Relaxed surfaces of MnFe3O5 (Cmcm)

Miller indices refer to the conventional cell with roughly a = 2.9 Å, b = 9.9 Å, c = 12.6 Å. A slab's termination, or an adsorbate's site, needn't be the most stable one. Unless it was free, the lattice is the bulk crystal's, which may come from another functional.

A (130) slab with H added as an adsorbate (24 Fe, 1 H, 8 Mn and 40 O atoms, net moment 1 μB), relaxed in r2SCAN+U with the first 20 atoms held:
73
Lattice="6.6768 0 0 0 12.5666 0 0 0 23.0308" pbc="T T F"
O 0.857 3.142 5.948
Mn 2.981 3.146 6.154
O 4.719 1.803 6.431
O 4.718 4.48 6.43
Fe 6.675 1.487 6.592
Fe 0 4.796 6.593
Fe 4.001 0.046 6.928
O 1.852 0.608 6.873
O 1.853 5.675 6.874
Fe 4.003 6.238 6.929
O 6.141 6.763 6.96
O 6.138 12.085 6.959
Fe 1.181 7.587 7.419
Fe 1.18 11.262 7.418
O 3.225 7.995 7.56
O 3.224 10.856 7.559
O 0.362 9.424 7.706
Mn 4.885 9.427 7.836
O 2.723 3.142 8.229
Mn 4.838 3.142 8.269
O 6.667 1.797 8.581
O 0.006 4.483 8.587
Fe 1.968 1.41 8.716
Fe 1.98 4.883 8.73
Fe 5.871 0.003 9.134
O 3.774 0.603 9.109
O 3.8 5.682 9.097
Fe 5.903 6.292 9.135
O 1.315 6.923 9.269
O 1.278 11.907 9.278
Fe 3.186 7.692 9.584
Fe 3.154 11.167 9.58
O 5.165 8.079 9.752
O 5.146 10.783 9.775
Mn 0.265 9.409 10.009
O 2.385 9.429 10.125
O 4.698 3.141 10.413
Mn 0.139 3.134 10.486
O 1.879 1.775 10.745
O 1.936 4.505 10.776
Fe 3.848 1.447 10.97
Fe 3.934 4.889 10.951
O 5.797 5.645 11.24
O 5.727 0.622 11.262
Fe 1.147 0.012 11.381
Fe 1.204 6.304 11.402
O 3.322 6.925 11.465
O 3.24 11.949 11.467
Fe 5.056 11.164 11.814
Fe 5.161 7.71 11.856
O 0.43 8.097 11.884
O 0.371 10.784 12.007
Mn 2.182 9.357 12.259
O 4.355 9.429 12.409
O 6.663 3.106 12.778
Mn 2.11 3.395 12.774
O 3.816 1.744 12.974
O 3.902 4.585 12.964
Fe 5.82 1.343 13.089
Fe 5.932 4.959 13.083
O 1.102 5.511 13.46
Fe 3.025 0.011 13.599
O 0.889 0.535 13.585
Fe 3.143 6.341 13.611
O 5.327 6.837 13.684
O 5.176 11.978 13.68
Fe 0.374 11.23 13.921
Fe 0.48 7.609 14.049
O 2.408 8.073 14.194
O 2.274 10.833 14.206
Mn 3.903 9.522 14.437
O 6.098 9.594 14.883
H 6.359 9.561 15.809

A (130) slab with H added as an adsorbate (24 Fe, 1 H, 8 Mn and 40 O atoms, net moment 1 μB), relaxed in r2SCAN+U with the first 20 atoms held:
73
Lattice="6.6768 0 0 0 12.5666 0 0 0 23.0308" pbc="T T F"
O 0.857 3.142 5.948
Mn 2.981 3.146 6.154
O 4.719 1.803 6.431
O 4.718 4.48 6.43
Fe 6.675 1.487 6.592
Fe 0 4.796 6.593
Fe 4.001 0.046 6.928
O 1.852 0.608 6.873
O 1.853 5.675 6.874
Fe 4.003 6.238 6.929
O 6.141 6.763 6.96
O 6.138 12.085 6.959
Fe 1.181 7.587 7.419
Fe 1.18 11.262 7.418
O 3.225 7.995 7.56
O 3.224 10.856 7.559
O 0.362 9.424 7.706
Mn 4.885 9.427 7.836
O 2.723 3.142 8.229
Mn 4.838 3.142 8.269
O 6.67 1.8 8.583
O 0.006 4.48 8.59
Fe 1.963 1.413 8.723
Fe 1.982 4.884 8.729
Fe 5.877 0.006 9.133
O 3.771 0.605 9.109
O 3.802 5.673 9.095
Fe 5.901 6.286 9.12
O 1.314 6.911 9.263
O 1.281 11.913 9.28
Fe 3.174 7.694 9.575
Fe 3.15 11.164 9.578
O 5.167 8.077 9.722
O 5.139 10.795 9.767
Mn 0.286 9.447 10.046
O 2.398 9.43 10.136
O 4.697 3.15 10.416
Mn 0.13 3.157 10.5
O 1.889 1.785 10.777
O 1.925 4.505 10.793
Fe 3.882 1.428 10.954
Fe 3.922 4.893 10.961
O 5.745 0.659 11.254
O 5.792 5.655 11.256
Fe 1.2 6.305 11.398
O 3.311 6.921 11.443
Fe 1.149 12.565 11.402
O 3.24 11.946 11.479
Fe 5.188 7.696 11.762
Fe 5.047 11.152 11.801
O 0.445 8.1 11.866
O 0.342 10.79 11.98
Mn 2.272 9.303 12.304
O 4.397 9.41 12.359
Mn 2.175 3.199 12.69
O 0.025 3.162 12.821
O 3.817 1.752 12.961
O 3.878 4.576 12.964
Fe 5.872 1.359 13.088
Fe 5.916 5.022 13.12
Fe 3.038 0.013 13.608
O 0.906 0.493 13.569
O 0.998 5.771 13.552
Fe 3.063 6.306 13.596
O 5.199 6.909 13.656
O 5.138 12.045 13.656
Fe 0.194 11.152 13.934
Fe 0.533 7.757 14.075
O 2.613 8.16 14.208
O 2.164 10.85 14.233
Mn 4.515 8.815 14.405
O 6.343 9.477 14.711
H 2.345 10.067 14.775

A (130) slab (24 Fe, 8 Mn and 40 O atoms), relaxed in r2SCAN+U with the first 20 atoms held:
72
Lattice="6.6768 0 0 0 12.5666 0 0 0 23.0308" pbc="T T F"
O 0.857 3.142 5.948
Mn 2.981 3.146 6.154
O 4.719 1.803 6.431
O 4.718 4.48 6.43
Fe 6.675 1.487 6.592
Fe 0 4.796 6.593
Fe 4.001 0.046 6.928
O 1.852 0.608 6.873
O 1.853 5.675 6.874
Fe 4.003 6.238 6.929
O 6.141 6.763 6.96
O 6.138 12.085 6.959
Fe 1.181 7.587 7.419
Fe 1.18 11.262 7.418
O 3.225 7.995 7.56
O 3.224 10.856 7.559
O 0.362 9.424 7.706
Mn 4.885 9.427 7.836
O 2.723 3.142 8.229
Mn 4.838 3.142 8.269
O 6.67 1.799 8.581
O 0.008 4.482 8.592
Fe 1.964 1.411 8.719
Fe 1.985 4.884 8.731
Fe 5.876 0.001 9.129
O 3.774 0.611 9.096
O 3.806 5.669 9.094
Fe 5.901 6.285 9.118
O 1.314 6.913 9.267
O 1.281 11.914 9.276
Fe 3.168 7.695 9.588
Fe 3.152 11.157 9.572
O 5.164 8.074 9.735
O 5.137 10.784 9.761
Mn 0.284 9.456 10.043
O 2.402 9.428 10.155
O 4.701 3.146 10.416
Mn 0.133 3.161 10.496
O 1.891 1.791 10.771
O 1.924 4.508 10.797
Fe 3.883 1.417 10.95
Fe 3.916 4.877 10.962
O 5.737 0.656 11.247
O 5.797 5.664 11.271
Fe 1.149 0.013 11.398
Fe 1.214 6.318 11.408
O 3.326 6.888 11.443
O 3.246 11.941 11.442
Fe 5.194 7.659 11.751
Fe 5.054 11.188 11.813
O 0.443 8.112 11.88
O 0.318 10.797 11.932
Mn 2.203 9.462 12.34
O 4.373 9.401 12.405
Mn 2.168 3.104 12.695
O 0.023 3.171 12.812
O 3.791 1.704 12.96
O 3.914 4.541 12.97
Fe 5.843 1.349 13.097
Fe 5.933 5 13.123
O 0.888 0.553 13.541
O 0.981 5.8 13.567
Fe 3.071 6.226 13.597
O 5.173 12.027 13.646
Fe 3.027 12.47 13.612
O 5.183 6.967 13.675
Fe 0.299 11.153 13.922
O 2.155 10.779 14.039
Fe 0.545 7.797 14.051
O 2.695 8.059 14.242
Mn 4.406 8.84 14.25
O 6.142 9.437 14.619
